Relaxed surfaces of BiNiO3 (P-1)

Miller indices refer to the conventional cell with roughly a = 5.4 Å, b = 5.7 Å, c = 7.7 Å, alpha = 88.0°, beta = 89.8°, gamma = 88.5°. A slab's termination, or an adsorbate's site, needn't be the most stable one. Unless it was free, the lattice is the bulk crystal's, which may come from another functional.

A (112) slab with H2O added as an adsorbate (Bi12H2Ni12O37), relaxed in r2SCAN+U with the first 20 atoms held:
63
Lattice="7.7119 0 0 -0.1623 10.942 0 0 0 22.4676" pbc="T T F"
O 3.8 0.676 6.22
O 7.492 4.321 6.289
O 0.535 9.878 6.39
O 4.123 5.96 6.553
O 6.205 7.603 6.621
Bi 2.106 5.268 7.117
Ni 4.265 2.327 7.213
Ni 0.346 2.661 7.201
Bi 6.105 5.563 7.21
Bi 2.358 10.401 7.219
O 2.38 3.108 7.284
Ni 0.297 8.066 7.296
O 6.249 1.885 7.409
Ni 4.29 7.823 7.371
O 2.308 8.205 7.439
Bi 6.187 10.632 7.408
O 4.242 9.711 8.186
O 0.081 6.247 8.325
O 1.299 0.804 8.352
O 5.071 4.067 8.359
O 7.424 8.999 8.935
O 3.969 1.507 9.031
O 0.338 3.346 9.05
O 5.018 6.843 9.005
O 2.452 5.056 9.232
O 6.378 0.274 9.569
Bi 2.257 2.613 9.628
Bi 6.036 2.491 9.718
Ni 0.516 5.177 9.988
Ni 4.365 5.173 9.987
Ni 4.282 10.637 9.993
Ni 0.418 10.652 9.961
Bi 2.667 7.858 10.294
Bi 6.481 7.724 10.353
O 2.334 10.084 10.381
O 6.288 5.267 10.727
O 3.725 3.49 10.969
O 0.685 7.004 10.975
O 4.788 8.856 10.961
O 1.289 1.343 11.052
O 0.956 4.094 11.63
O 3.656 6.279 11.617
O 7.479 9.609 11.621
O 4.449 0.594 11.855
O 6.407 2.151 12.453
Bi 2.28 10.673 12.505
Ni 4.416 2.519 12.609
O 6.304 7.211 12.646
O 2.507 8.485 12.554
Ni 0.706 2.309 12.681
Bi 6.213 10.913 12.713
Bi 2.619 4.793 12.777
Bi 6.625 5.075 12.842
Ni 4.473 8.031 12.757
Ni 0.634 7.748 12.887
O 2.513 2.749 13.358
O 4.607 4.378 13.415
O 0.419 0.532 13.659
O 1.234 5.994 13.704
O 5.204 9.559 13.842
H 6.762 8.819 14.515
O 0.022 8.677 14.64
H 0.357 9.573 14.804

A (112) slab with H2O added as an adsorbate (Bi12H2Ni12O37), relaxed in r2SCAN+U with the first 20 atoms held:
63
Lattice="7.7119 0 0 -0.1623 10.942 0 0 0 22.4676" pbc="T T F"
O 3.8 0.676 6.22
O 7.492 4.321 6.289
O 0.535 9.878 6.39
O 4.123 5.96 6.553
O 6.205 7.603 6.621
Bi 2.106 5.268 7.117
Ni 4.265 2.327 7.213
Ni 0.346 2.661 7.201
Bi 6.105 5.563 7.21
Bi 2.358 10.401 7.219
O 2.38 3.108 7.284
Ni 0.297 8.066 7.296
O 6.249 1.885 7.409
Ni 4.29 7.823 7.371
O 2.308 8.205 7.439
Bi 6.187 10.632 7.408
O 4.242 9.711 8.186
O 0.081 6.247 8.325
O 1.299 0.804 8.352
O 5.071 4.067 8.359
O 7.414 9.009 8.931
O 3.976 1.513 9.019
O 5.014 6.853 9.014
O 0.33 3.348 9.06
O 2.439 5.048 9.23
O 6.386 0.279 9.555
Bi 2.256 2.6 9.599
Bi 6.038 2.485 9.718
Ni 0.497 5.183 9.999
Ni 4.355 5.178 9.983
Ni 4.288 10.647 9.986
Ni 0.415 10.656 9.979
Bi 2.699 7.894 10.278
Bi 6.46 7.767 10.374
O 2.335 10.11 10.377
O 6.259 5.275 10.766
O 0.675 7.001 10.927
O 1.292 1.371 11.046
O 3.691 3.502 10.965
O 4.749 8.848 10.992
O 3.653 6.275 11.606
O 7.427 9.575 11.621
O 0.898 4.164 11.71
O 4.488 0.638 11.783
O 6.414 2.154 12.522
O 2.44 8.513 12.511
Bi 2.34 10.704 12.525
Ni 4.435 2.512 12.579
Ni 0.702 2.316 12.684
Bi 2.646 4.783 12.742
O 6.372 7.265 12.696
Ni 0.683 7.686 12.773
Bi 6.202 10.903 12.765
Bi 6.571 5.109 12.877
Ni 4.432 8.016 12.859
O 2.518 2.755 13.349
O 4.615 4.346 13.396
O 0.469 0.503 13.594
O 1.509 6.154 13.803
O 4.964 9.715 13.824
H 2.894 6.924 14.525
O 3.854 7.177 14.646
H 3.901 7.883 15.3

A (112) slab with H2O added as an adsorbate (Bi12H2Ni12O37), relaxed in r2SCAN+U with the first 20 atoms held:
63
Lattice="7.7119 0 0 -0.1623 10.942 0 0 0 22.4676" pbc="T T F"
O 3.8 0.676 6.22
O 7.492 4.321 6.289
O 0.535 9.878 6.39
O 4.123 5.96 6.553
O 6.205 7.603 6.621
Bi 2.106 5.268 7.117
Ni 4.265 2.327 7.213
Ni 0.346 2.661 7.201
Bi 6.105 5.563 7.21
Bi 2.358 10.401 7.219
O 2.38 3.108 7.284
Ni 0.297 8.066 7.296
O 6.249 1.885 7.409
Ni 4.29 7.823 7.371
O 2.308 8.205 7.439
Bi 6.187 10.632 7.408
O 4.242 9.711 8.186
O 0.081 6.247 8.325
O 1.299 0.804 8.352
O 5.071 4.067 8.359
O 7.412 9.006 8.927
O 3.967 1.512 9.026
O 5.011 6.847 9.004
O 0.341 3.336 9.064
O 2.455 5.054 9.236
O 6.387 0.277 9.579
Bi 2.27 2.624 9.637
Bi 6.035 2.478 9.754
Ni 0.512 5.176 9.984
Ni 4.372 5.167 9.993
Ni 0.425 10.649 9.967
Ni 4.276 10.646 9.98
Bi 6.474 7.735 10.345
Bi 2.704 7.857 10.261
O 2.33 10.061 10.374
O 6.285 5.305 10.748
O 0.689 7.012 10.92
O 3.729 3.492 11.01
O 4.775 8.85 10.963
O 1.331 1.34 11.055
O 0.964 4.111 11.625
O 3.681 6.287 11.623
O 7.463 9.565 11.636
O 4.449 0.611 11.785
O 6.437 2.146 12.32
Bi 2.313 10.671 12.504
O 2.491 8.468 12.55
Ni 0.694 2.317 12.658
Ni 4.416 2.465 12.722
O 6.351 7.255 12.705
Bi 6.211 10.92 12.702
Bi 2.633 4.794 12.759
Ni 0.679 7.688 12.774
Ni 4.475 8.065 12.783
Bi 6.601 5.09 12.865
O 2.452 2.79 13.429
O 4.594 4.391 13.461
O 0.421 0.544 13.61
O 1.245 6.034 13.682
O 4.963 9.732 13.799
H 4.504 0.521 14.728
O 4.539 1.495 14.668
H 3.67 1.841 14.929

A (112) slab with H2O added as an adsorbate (Bi12H2Ni12O37, net moment 2 μB), relaxed in r2SCAN+U with the first 20 atoms held:
63
Lattice="7.7119 0 0 -0.1623 10.942 0 0 0 22.4676" pbc="T T F"
O 3.8 0.676 6.22
O 7.492 4.321 6.289
O 0.535 9.878 6.39
O 4.123 5.96 6.553
O 6.205 7.603 6.621
Bi 2.106 5.268 7.117
Ni 4.265 2.327 7.213
Ni 0.346 2.661 7.201
Bi 6.105 5.563 7.21
Bi 2.358 10.401 7.219
O 2.38 3.108 7.284
Ni 0.297 8.066 7.296
O 6.249 1.885 7.409
Ni 4.29 7.823 7.371
O 2.308 8.205 7.439
Bi 6.187 10.632 7.408
O 4.242 9.711 8.186
O 0.081 6.247 8.325
O 1.299 0.804 8.352
O 5.071 4.067 8.359
O 3.977 1.497 9.025
O 4.998 6.813 8.973
O 7.439 8.992 8.989
O 0.353 3.318 9.078
O 2.463 5.051 9.234
O 6.402 0.271 9.564
Bi 2.291 2.61 9.631
Bi 6.054 2.451 9.763
Ni 4.372 5.144 9.984
Ni 0.543 5.172 9.974
Ni 4.307 10.638 9.993
Ni 0.422 10.675 10.032
Bi 2.708 7.874 10.248
Bi 6.467 7.634 10.283
O 2.349 10.072 10.376
O 6.31 5.325 10.724
O 0.712 7.05 10.909
O 4.867 8.849 10.94
O 3.725 3.48 11.042
O 1.386 1.353 11.086
O 0.972 4.152 11.626
O 3.71 6.291 11.596
O 4.406 0.602 11.809
O -0.058 9.853 11.936
O 6.569 2.053 12.13
O 2.541 8.468 12.51
Bi 2.287 10.648 12.496
Ni 0.741 2.391 12.637
Ni 4.421 2.494 12.735
O 6.4 7.263 12.655
Ni 4.516 8.021 12.731
Bi 2.659 4.83 12.767
Ni 0.689 7.767 12.758
Bi 6.231 0.079 12.924
Bi 6.661 5.118 12.858
O 4.639 4.41 13.428
O 2.436 2.867 13.473
O 1.236 6.082 13.645
O 4.99 9.561 13.813
O 0.327 0.775 14.002
O 5.214 1.503 14.302
H 0.087 1.18 14.846
H 4.569 1.061 14.868

A (112) slab with H2O added as an adsorbate (Bi12H2Ni12O37), relaxed in r2SCAN+U with the first 20 atoms held:
63
Lattice="7.7119 0 0 -0.1623 10.942 0 0 0 22.4676" pbc="T T F"
O 3.8 0.676 6.22
O 7.492 4.321 6.289
O 0.535 9.878 6.39
O 4.123 5.96 6.553
O 6.205 7.603 6.621
Bi 2.106 5.268 7.117
Ni 4.265 2.327 7.213
Ni 0.346 2.661 7.201
Bi 6.105 5.563 7.21
Bi 2.358 10.401 7.219
O 2.38 3.108 7.284
Ni 0.297 8.066 7.296
O 6.249 1.885 7.409
Ni 4.29 7.823 7.371
O 2.308 8.205 7.439
Bi 6.187 10.632 7.408
O 4.242 9.711 8.186
O 0.081 6.247 8.325
O 1.299 0.804 8.352
O 5.071 4.067 8.359
O 3.975 1.497 9.027
O 5.001 6.814 8.971
O 7.439 8.992 8.989
O 0.356 3.32 9.078
O 2.461 5.058 9.23
O 6.401 0.271 9.565
Bi 2.291 2.611 9.633
Bi 6.049 2.453 9.766
Ni 4.372 5.146 9.979
Ni 0.543 5.171 9.975
Ni 4.308 10.632 9.998
Ni 0.42 10.676 10.031
Bi 2.709 7.874 10.242
Bi 6.47 7.63 10.282
O 2.346 10.07 10.375
O 6.312 5.325 10.725
O 0.714 7.048 10.909
O 4.867 8.841 10.936
O 3.73 3.491 11.018
O 1.376 1.355 11.084
O 0.975 4.147 11.629
O 3.709 6.293 11.589
O 4.404 0.588 11.808
O -0.059 9.859 11.937
O 6.529 2.079 12.165
O 2.543 8.469 12.509
Bi 2.287 10.647 12.495
Ni 0.738 2.392 12.633
O 6.406 7.263 12.651
Ni 4.518 8.016 12.728
Ni 4.435 2.488 12.771
Bi 2.669 4.827 12.76
Ni 0.697 7.761 12.758
Bi 6.23 0.076 12.932
Bi 6.664 5.121 12.862
O 2.472 2.846 13.443
O 4.647 4.439 13.435
O 1.252 6.077 13.647
O 5 9.546 13.816
O 0.334 0.792 13.992
O 5.219 1.456 14.344
H 0.086 1.192 14.837
H 4.588 0.981 14.898

A (112) slab with NH3 added as an adsorbate (Bi12H3NNi12O36), relaxed in r2SCAN+U with the first 20 atoms held:
64
Lattice="7.7119 0 0 -0.1623 10.942 0 0 0 22.4676" pbc="T T F"
O 3.8 0.676 6.22
O 7.492 4.321 6.289
O 0.535 9.878 6.39
O 4.123 5.96 6.553
O 6.205 7.603 6.621
Bi 2.106 5.268 7.117
Ni 4.265 2.327 7.213
Ni 0.346 2.661 7.201
Bi 6.105 5.563 7.21
Bi 2.358 10.401 7.219
O 2.38 3.108 7.284
Ni 0.297 8.066 7.296
O 6.249 1.885 7.409
Ni 4.29 7.823 7.371
O 2.308 8.205 7.439
Bi 6.187 10.632 7.408
O 4.242 9.711 8.186
O 0.081 6.247 8.325
O 1.299 0.804 8.352
O 5.071 4.067 8.359
O 7.416 9.009 8.927
O 3.968 1.511 9.031
O 5.005 6.847 9.004
O 0.345 3.33 9.066
O 2.457 5.056 9.236
O 6.386 0.276 9.587
Bi 2.271 2.619 9.642
Bi 6.036 2.478 9.758
Ni 0.516 5.174 9.977
Ni 4.37 5.161 9.99
Ni 4.277 10.646 9.984
Ni 0.428 10.651 9.969
Bi 6.478 7.727 10.332
Bi 2.711 7.859 10.254
O 2.334 10.064 10.378
O 6.285 5.299 10.733
O 0.691 7.011 10.912
O 3.72 3.487 11.027
O 4.793 8.852 10.961
O 1.33 1.335 11.066
O 0.951 4.113 11.621
O 3.686 6.283 11.626
O 7.489 9.57 11.648
O 4.43 0.596 11.811
O 6.435 2.136 12.295
O 2.502 8.468 12.549
Bi 2.305 10.665 12.508
Ni 0.68 2.315 12.661
Bi 2.634 4.787 12.748
O 6.364 7.241 12.691
Bi 6.201 10.9 12.698
Ni 4.419 2.453 12.793
Bi 6.611 5.088 12.843
Ni 0.686 7.691 12.764
Ni 4.486 8.046 12.77
O 2.427 2.806 13.443
O 4.601 4.409 13.483
O 0.372 0.564 13.656
O 1.24 6.028 13.668
O 5.005 9.675 13.797
N 4.638 1.659 14.754
H 4.642 0.654 14.929
H 3.764 2.044 15.105
H 5.399 2.073 15.281

A (112) slab with NH3 added as an adsorbate (Bi12H3NNi12O36), relaxed in r2SCAN+U with the first 20 atoms held:
64
Lattice="7.7119 0 0 -0.1623 10.942 0 0 0 22.4676" pbc="T T F"
O 3.8 0.676 6.22
O 7.492 4.321 6.289
O 0.535 9.878 6.39
O 4.123 5.96 6.553
O 6.205 7.603 6.621
Bi 2.106 5.268 7.117
Ni 4.265 2.327 7.213
Ni 0.346 2.661 7.201
Bi 6.105 5.563 7.21
Bi 2.358 10.401 7.219
O 2.38 3.108 7.284
Ni 0.297 8.066 7.296
O 6.249 1.885 7.409
Ni 4.29 7.823 7.371
O 2.308 8.205 7.439
Bi 6.187 10.632 7.408
O 4.242 9.711 8.186
O 0.081 6.247 8.325
O 1.299 0.804 8.352
O 5.071 4.067 8.359
O 7.427 9.009 8.925
O 3.969 1.513 9.03
O 5.011 6.853 8.999
O 0.339 3.342 9.057
O 2.451 5.072 9.23
O 6.383 0.272 9.561
Bi 6.039 2.477 9.72
Bi 2.242 2.586 9.653
Ni 0.521 5.176 9.981
Ni 4.362 5.178 9.971
Ni 4.275 10.645 9.985
Ni 0.419 10.655 9.985
Bi 6.477 7.751 10.341
Bi 2.691 7.874 10.256
O 2.327 10.081 10.393
O 6.28 5.293 10.712
O 0.684 6.999 10.928
O 3.721 3.512 10.972
O 4.76 8.845 10.951
O 1.28 1.35 11.104
O 3.673 6.284 11.619
O 7.442 9.557 11.611
O 0.954 4.111 11.651
O 4.449 0.61 11.793
O 6.402 2.088 12.484
Bi 2.324 10.682 12.539
Ni 4.458 2.505 12.579
O 2.477 8.469 12.555
Bi 2.655 4.765 12.743
O 6.356 7.258 12.678
Bi 6.198 10.865 12.739
Ni 0.684 2.325 12.834
Bi 6.621 5.101 12.807
Ni 0.697 7.657 12.786
Ni 4.458 8.027 12.758
O 2.608 2.719 13.342
O 4.645 4.383 13.422
O 0.427 0.424 13.66
O 1.29 6.002 13.727
O 4.954 9.649 13.777
N 0.298 3.069 14.814
H 7.051 2.964 15.13
H 0.631 3.992 15.082
H 0.859 2.38 15.305

A (112) slab with NH3 added as an adsorbate (Bi12H3NNi12O36), relaxed in r2SCAN+U with the first 20 atoms held:
64
Lattice="7.7119 0 0 -0.1623 10.942 0 0 0 22.4676" pbc="T T F"
O 3.8 0.676 6.22
O 7.492 4.321 6.289
O 0.535 9.878 6.39
O 4.123 5.96 6.553
O 6.205 7.603 6.621
Bi 2.106 5.268 7.117
Ni 4.265 2.327 7.213
Ni 0.346 2.661 7.201
Bi 6.105 5.563 7.21
Bi 2.358 10.401 7.219
O 2.38 3.108 7.284
Ni 0.297 8.066 7.296
O 6.249 1.885 7.409
Ni 4.29 7.823 7.371
O 2.308 8.205 7.439
Bi 6.187 10.632 7.408
O 4.242 9.711 8.186
O 0.081 6.247 8.325
O 1.299 0.804 8.352
O 5.071 4.067 8.359
O 7.431 8.999 8.939
O 3.97 1.508 9.027
O 5.021 6.841 9.003
O 0.337 3.345 9.052
O 2.447 5.055 9.232
O 6.381 0.273 9.564
Bi 2.256 2.608 9.622
Bi 6.036 2.487 9.717
Ni 0.512 5.176 9.991
Ni 4.359 5.172 9.984
Ni 4.284 10.638 9.987
Ni 0.416 10.654 9.97
Bi 2.659 7.861 10.292
Bi 6.479 7.731 10.354
O 2.332 10.091 10.379
O 6.279 5.262 10.728
O 4.779 8.855 10.95
O 3.712 3.493 10.971
O 0.675 7.002 10.982
O 1.289 1.349 11.055
O 0.937 4.104 11.648
O 3.649 6.272 11.611
O 7.462 9.602 11.635
O 4.452 0.61 11.831
O 6.403 2.148 12.476
O 2.514 8.487 12.53
Bi 2.308 10.677 12.504
Ni 4.417 2.52 12.604
Ni 0.702 2.304 12.689
O 6.289 7.219 12.651
Ni 4.465 8.04 12.747
Bi 6.205 10.907 12.741
Bi 2.616 4.792 12.773
Bi 6.61 5.081 12.834
Ni 0.637 7.768 12.89
O 2.512 2.75 13.362
O 4.604 4.379 13.419
O 0.42 0.529 13.668
O 1.281 6.016 13.74
O 5.082 9.614 13.823
N 0.245 8.61 14.725
H 6.943 8.628 14.834
H 0.551 9.571 14.865
H 0.652 8.021 15.442

A (112) slab with NH3 added as an adsorbate (Bi12H3NNi12O36), relaxed in r2SCAN+U with the first 20 atoms held:
64
Lattice="7.7119 0 0 -0.1623 10.942 0 0 0 22.4676" pbc="T T F"
O 3.8 0.676 6.22
O 7.492 4.321 6.289
O 0.535 9.878 6.39
O 4.123 5.96 6.553
O 6.205 7.603 6.621
Bi 2.106 5.268 7.117
Ni 4.265 2.327 7.213
Ni 0.346 2.661 7.201
Bi 6.105 5.563 7.21
Bi 2.358 10.401 7.219
O 2.38 3.108 7.284
Ni 0.297 8.066 7.296
O 6.249 1.885 7.409
Ni 4.29 7.823 7.371
O 2.308 8.205 7.439
Bi 6.187 10.632 7.408
O 4.242 9.711 8.186
O 0.081 6.247 8.325
O 1.299 0.804 8.352
O 5.071 4.067 8.359
O 7.409 9.012 8.928
O 3.974 1.52 9.023
O 5.012 6.859 9.016
O 0.33 3.35 9.052
O 2.442 5.042 9.231
O 6.386 0.279 9.558
Bi 2.255 2.611 9.611
Bi 6.038 2.487 9.717
Ni 0.498 5.187 9.986
Ni 4.357 5.18 9.985
Ni 0.419 10.657 9.981
Ni 4.287 10.653 9.99
Bi 2.705 7.898 10.291
Bi 6.454 7.778 10.378
O 2.338 10.111 10.399
O 6.263 5.274 10.749
O 0.669 7.012 10.916
O 1.291 1.368 11.045
O 3.704 3.51 10.983
O 4.741 8.848 11.013
O 3.645 6.273 11.604
O 7.415 9.575 11.616
O 0.912 4.133 11.668
O 4.498 0.661 11.783
O 2.438 8.503 12.54
Bi 2.362 10.693 12.544
O 6.416 2.177 12.565
Ni 4.44 2.538 12.611
Ni 0.714 2.307 12.685
Bi 2.629 4.788 12.737
O 6.384 7.244 12.7
Bi 6.611 5.082 12.846
Ni 0.669 7.684 12.768
Bi 6.205 10.919 12.758
Ni 4.448 7.999 12.903
O 2.52 2.761 13.358
O 4.601 4.404 13.454
O 0.485 0.493 13.582
O 1.338 6.07 13.743
O 4.975 9.739 13.828
H 2.968 7.033 14.766
N 3.973 7.223 14.75
H 4.444 6.371 15.036
H 4.19 7.955 15.418
